Relaxed structures from a DFT study of CH3C(CH)CH2 adsorbed on Al/Sc-terminated Al3Sc(111)

They can include metastable forms and reference structures, such as a clean host or a free molecule. Learned potentials proposed many of the starting structures, and made any amorphous part.

A slab (Al48C4H6Sc16), relaxed in rev-vdW-DF2 with the first 32 atoms held:
74
Lattice="11.5808 0 0 -5.7904 10.0292 0 0 0 25" pbc="T T F"
Sc 0 0 6
Al 2.895 0 6
Sc 5.79 0 6
Al 8.686 0 6
Al -1.448 2.507 6
Al 1.448 2.507 6
Al 4.343 2.507 6
Al 7.238 2.507 6
Sc -2.895 5.015 6
Al 0 5.015 6
Sc 2.895 5.015 6
Al 5.79 5.015 6
Al -4.343 7.522 6
Al -1.448 7.522 6
Al 1.448 7.522 6
Al 4.343 7.522 6
Al 1.448 0.836 8.364
Al 4.343 0.836 8.364
Al 7.238 0.836 8.364
Al 10.133 0.836 8.364
Sc 0 3.343 8.364
Al 2.895 3.343 8.364
Sc 5.79 3.343 8.364
Al 8.686 3.343 8.364
Al -1.448 5.85 8.364
Al 1.448 5.85 8.364
Al 4.343 5.85 8.364
Al 7.238 5.85 8.364
Sc -2.895 8.358 8.364
Al 0 8.358 8.364
Sc 2.895 8.358 8.364
Al 5.79 8.358 8.364
Al 0.008 1.698 10.732
Sc 2.896 1.685 10.742
Al 5.772 1.674 10.738
Sc 8.683 1.663 10.742
Al 4.331 4.173 10.724
Sc 0.002 6.696 10.713
Sc 5.791 6.688 10.73
Al -4.329 9.2 10.734
Al 7.184 4.139 10.848
Al -1.463 4.187 10.78
Al 1.387 4.162 10.777
Al -2.892 6.688 10.773
Al 2.898 6.726 10.762
Al -1.502 9.162 10.778
Al 1.465 9.179 10.755
Al 4.311 9.177 10.762
Sc -0.002 0.027 13.035
Sc 2.889 5.022 13.028
Sc -0.016 10.002 13.036
Al -1.354 2.547 13.121
Al -4.29 7.655 13.102
Al 4.397 2.548 13.215
Al 0.01 5.024 13.236
Al 5.746 5.044 13.195
Sc 8.616 4.989 13.192
Al 4.33 7.537 13.248
Al 2.882 9.974 13.197
Al 2.895 0.011 13.275
Al 7.205 2.385 13.284
Al 1.436 2.531 13.271
Al -1.463 7.531 13.27
Al 1.46 7.535 13.264
C 8.349 3.187 14.774
C 6.941 5.187 15.064
H 9.04 2.486 15.276
H 6.006 4.643 15.323
C 8.088 4.361 15.474
H 6.893 6.17 15.554
H -2.372 5.882 16.515
C -2.664 4.825 16.642
H -1.752 4.225 16.755
H 8.333 4.769 17.578

A slab (Al48C4H6Sc16), relaxed in rev-vdW-DF2 with the first 32 atoms held:
74
Lattice="11.5808 0 0 -5.7904 10.0292 0 0 0 25" pbc="T T F"
Sc 0 0 6
Al 2.895 0 6
Sc 5.79 0 6
Al 8.686 0 6
Al -1.448 2.507 6
Al 1.448 2.507 6
Al 4.343 2.507 6
Al 7.238 2.507 6
Sc -2.895 5.015 6
Al 0 5.015 6
Sc 2.895 5.015 6
Al 5.79 5.015 6
Al -4.343 7.522 6
Al -1.448 7.522 6
Al 1.448 7.522 6
Al 4.343 7.522 6
Al 1.448 0.836 8.364
Al 4.343 0.836 8.364
Al 7.238 0.836 8.364
Al 10.133 0.836 8.364
Sc 0 3.343 8.364
Al 2.895 3.343 8.364
Sc 5.79 3.343 8.364
Al 8.686 3.343 8.364
Al -1.448 5.85 8.364
Al 1.448 5.85 8.364
Al 4.343 5.85 8.364
Al 7.238 5.85 8.364
Sc -2.895 8.358 8.364
Al 0 8.358 8.364
Sc 2.895 8.358 8.364
Al 5.79 8.358 8.364
Sc 2.876 1.667 10.702
Al 5.785 1.687 10.743
Sc 8.678 1.673 10.748
Al 7.224 4.158 10.741
Sc -0.021 6.684 10.697
Al -4.329 9.18 10.75
Al 4.314 9.194 10.729
Al -0.007 1.711 10.762
Al -1.415 4.163 10.762
Al 1.436 4.185 10.796
Al 4.363 4.176 10.812
Al -2.901 6.706 10.752
Al 2.888 6.7 10.808
Sc 5.788 6.683 10.767
Al -1.497 9.168 10.762
Al 1.467 9.174 10.761
Al 4.394 2.443 13.049
Sc 8.683 5.01 13.042
Sc -0.009 10.017 13.039
Sc 5.774 10.022 13.031
Al 1.385 2.497 13.2
Al -0.032 4.99 13.23
Sc 2.926 5.036 13.23
Al 1.392 7.548 13.161
Al -4.29 7.553 13.153
Al 4.262 7.573 13.211
Al -1.427 2.523 13.26
Al 7.222 2.512 13.257
Al -1.474 7.524 13.259
Al -2.918 10.016 13.269
Al 2.882 9.992 13.255
Al 5.824 4.913 13.353
C 4.562 5.912 14.654
H 5.222 6.705 15.063
H 3.607 3.41 15.373
C 3.533 5.545 15.62
C 3.028 4.269 15.716
H 2.888 7.6 15.976
H 2.167 4.052 16.351
C 2.96 6.635 16.499
H 1.966 6.364 16.881
H 3.627 6.776 17.367

A slab (Al48C4H6Sc16), relaxed in rev-vdW-DF2 with the first 32 atoms held:
74
Lattice="11.5808 0 0 -5.7904 10.0292 0 0 0 25" pbc="T T F"
Sc 0 0 6
Al 2.895 0 6
Sc 5.79 0 6
Al 8.686 0 6
Al -1.448 2.507 6
Al 1.448 2.507 6
Al 4.343 2.507 6
Al 7.238 2.507 6
Sc -2.895 5.015 6
Al 0 5.015 6
Sc 2.895 5.015 6
Al 5.79 5.015 6
Al -4.343 7.522 6
Al -1.448 7.522 6
Al 1.448 7.522 6
Al 4.343 7.522 6
Al 1.448 0.836 8.364
Al 4.343 0.836 8.364
Al 7.238 0.836 8.364
Al 10.133 0.836 8.364
Sc 0 3.343 8.364
Al 2.895 3.343 8.364
Sc 5.79 3.343 8.364
Al 8.686 3.343 8.364
Al -1.448 5.85 8.364
Al 1.448 5.85 8.364
Al 4.343 5.85 8.364
Al 7.238 5.85 8.364
Sc -2.895 8.358 8.364
Al 0 8.358 8.364
Sc 2.895 8.358 8.364
Al 5.79 8.358 8.364
Sc 2.886 1.661 10.704
Sc 8.677 1.705 10.708
Al 7.235 4.17 10.721
Al -2.893 6.689 10.721
Sc -0.008 6.684 10.743
Al 2.862 6.684 10.724
Al -0.007 1.686 10.793
Al 5.779 1.71 10.765
Al -1.399 4.157 10.755
Al 1.436 4.161 10.8
Al 4.365 4.162 10.791
Sc 5.777 6.677 10.757
Al -4.332 9.172 10.786
Al -1.495 9.168 10.775
Al 1.473 9.185 10.777
Al 4.318 9.216 10.761
Sc 5.765 0.006 13.045
Sc -2.87 5.006 13.008
Al 4.142 7.716 13.042
Sc 2.97 5.064 13.123
Sc 5.77 9.969 13.133
Al 8.602 0.099 13.223
Al 4.333 2.49 13.207
Al 7.194 2.557 13.243
Al 5.84 4.994 13.228
Al -4.298 7.473 13.216
Al -2.902 10.006 13.233
Al -1.414 2.518 13.258
Al 1.455 2.525 13.279
Al 0.022 4.986 13.271
Al -1.481 7.532 13.266
Al 1.429 7.553 13.274
C 5.51 8.062 14.563
C 4.849 5.679 15.03
H 3.747 5.894 15.073
H 5.818 8.963 15.15
C 5.593 6.907 15.366
H 5.058 4.857 15.73
C 6.397 6.899 16.638
H 6.955 5.953 16.736
H 7.11 7.734 16.681
H 5.726 6.963 17.512

A slab (Al48C4H6Sc16), relaxed in rev-vdW-DF2 with the first 32 atoms held:
74
Lattice="11.5808 0 0 -5.7904 10.0292 0 0 0 25" pbc="T T F"
Sc 0 0 6
Al 2.895 0 6
Sc 5.79 0 6
Al 8.686 0 6
Al -1.448 2.507 6
Al 1.448 2.507 6
Al 4.343 2.507 6
Al 7.238 2.507 6
Sc -2.895 5.015 6
Al 0 5.015 6
Sc 2.895 5.015 6
Al 5.79 5.015 6
Al -4.343 7.522 6
Al -1.448 7.522 6
Al 1.448 7.522 6
Al 4.343 7.522 6
Al 1.448 0.836 8.364
Al 4.343 0.836 8.364
Al 7.238 0.836 8.364
Al 10.133 0.836 8.364
Sc 0 3.343 8.364
Al 2.895 3.343 8.364
Sc 5.79 3.343 8.364
Al 8.686 3.343 8.364
Al -1.448 5.85 8.364
Al 1.448 5.85 8.364
Al 4.343 5.85 8.364
Al 7.238 5.85 8.364
Sc -2.895 8.358 8.364
Al 0 8.358 8.364
Sc 2.895 8.358 8.364
Al 5.79 8.358 8.364
Al -0.003 1.684 10.734
Sc 2.91 1.665 10.744
Al 5.821 1.656 10.718
Sc 8.695 1.674 10.739
Al 4.341 4.219 10.72
Sc 0.003 6.673 10.697
Sc 5.795 6.72 10.72
Al -4.352 9.195 10.712
Al 1.419 4.143 10.819
Al -1.419 4.157 10.761
Al 7.198 4.167 10.784
Al -2.887 6.726 10.764
Al 2.883 6.711 10.789
Al -1.466 9.172 10.785
Al 1.443 9.181 10.808
Al 4.28 9.171 10.766
Al 4.568 2.7 13.008
Sc -2.873 5.015 13.039
Sc 5.769 10.025 13.014
Sc 2.905 4.97 13.118
Al -2.936 9.982 13.148
Sc 5.694 0.052 13.163
Al -0.013 5.009 13.223
Al 5.841 5.094 13.207
Al -1.439 7.474 13.204
Al -4.299 7.565 13.244
Al -1.395 2.528 13.269
Al 1.446 2.45 13.333
Al 7.284 2.525 13.259
Al 1.437 7.544 13.275
Al 4.311 7.537 13.276
Al 2.865 10.005 13.286
C 3.085 3.018 14.535
C 3.893 0.609 14.918
H 3.14 3.98 15.107
C 3.942 2.071 15.178
H 4.742 0.083 15.408
H 2.991 0.152 15.391
H 5.114 3.584 16.211
C 4.789 2.54 16.337
H 5.678 1.908 16.47
H 4.194 2.48 17.268

A slab (Al48C4H6Sc16), relaxed in rev-vdW-DF2 with the first 32 atoms held:
74
Lattice="11.5808 0 0 -5.7904 10.0292 0 0 0 25" pbc="T T F"
Sc 0 0 6
Al 2.895 0 6
Sc 5.79 0 6
Al 8.686 0 6
Al -1.448 2.507 6
Al 1.448 2.507 6
Al 4.343 2.507 6
Al 7.238 2.507 6
Sc -2.895 5.015 6
Al 0 5.015 6
Sc 2.895 5.015 6
Al 5.79 5.015 6
Al -4.343 7.522 6
Al -1.448 7.522 6
Al 1.448 7.522 6
Al 4.343 7.522 6
Al 1.448 0.836 8.364
Al 4.343 0.836 8.364
Al 7.238 0.836 8.364
Al 10.133 0.836 8.364
Sc 0 3.343 8.364
Al 2.895 3.343 8.364
Sc 5.79 3.343 8.364
Al 8.686 3.343 8.364
Al -1.448 5.85 8.364
Al 1.448 5.85 8.364
Al 4.343 5.85 8.364
Al 7.238 5.85 8.364
Sc -2.895 8.358 8.364
Al 0 8.358 8.364
Sc 2.895 8.358 8.364
Al 5.79 8.358 8.364
Sc 2.897 1.676 10.731
Sc 8.697 1.691 10.706
Al 2.9 6.696 10.72
Sc 5.771 6.683 10.726
Al -4.339 9.178 10.723
Al 4.312 9.187 10.745
Al 0.009 1.719 10.766
Al 5.8 1.68 10.774
Al -1.424 4.184 10.768
Al 1.415 4.177 10.763
Al 4.369 4.154 10.752
Al 7.193 4.15 10.764
Al -2.923 6.703 10.752
Sc -0.008 6.721 10.809
Al -1.494 9.173 10.782
Al 1.472 9.194 10.774
Sc 2.899 5.012 13.03
Sc 8.654 4.967 13.044
Sc -5.775 10.022 13.028
Al 8.762 0.033 13.148
Al 2.847 0.001 13.161
Al 4.385 2.552 13.189
Al 5.779 4.979 13.245
Al 1.536 7.545 13.181
Al 4.316 7.531 13.228
Al 7.217 7.512 13.184
Sc -0.011 9.928 13.155
Al -1.422 2.518 13.273
Al 1.44 2.511 13.279
Al 7.216 2.489 13.259
Al -0.015 4.979 13.266
Al -1.564 7.398 13.297
C -1.495 8.867 14.725
C 0.912 8.531 15.092
H 0.808 7.431 15.239
H -2.432 9.085 15.266
C -0.328 9.204 15.437
H 1.801 8.88 15.631
H 6.322 0.863 16.472
C 5.465 0.174 16.563
H 4.542 0.77 16.579
H -0.22 9.688 17.534
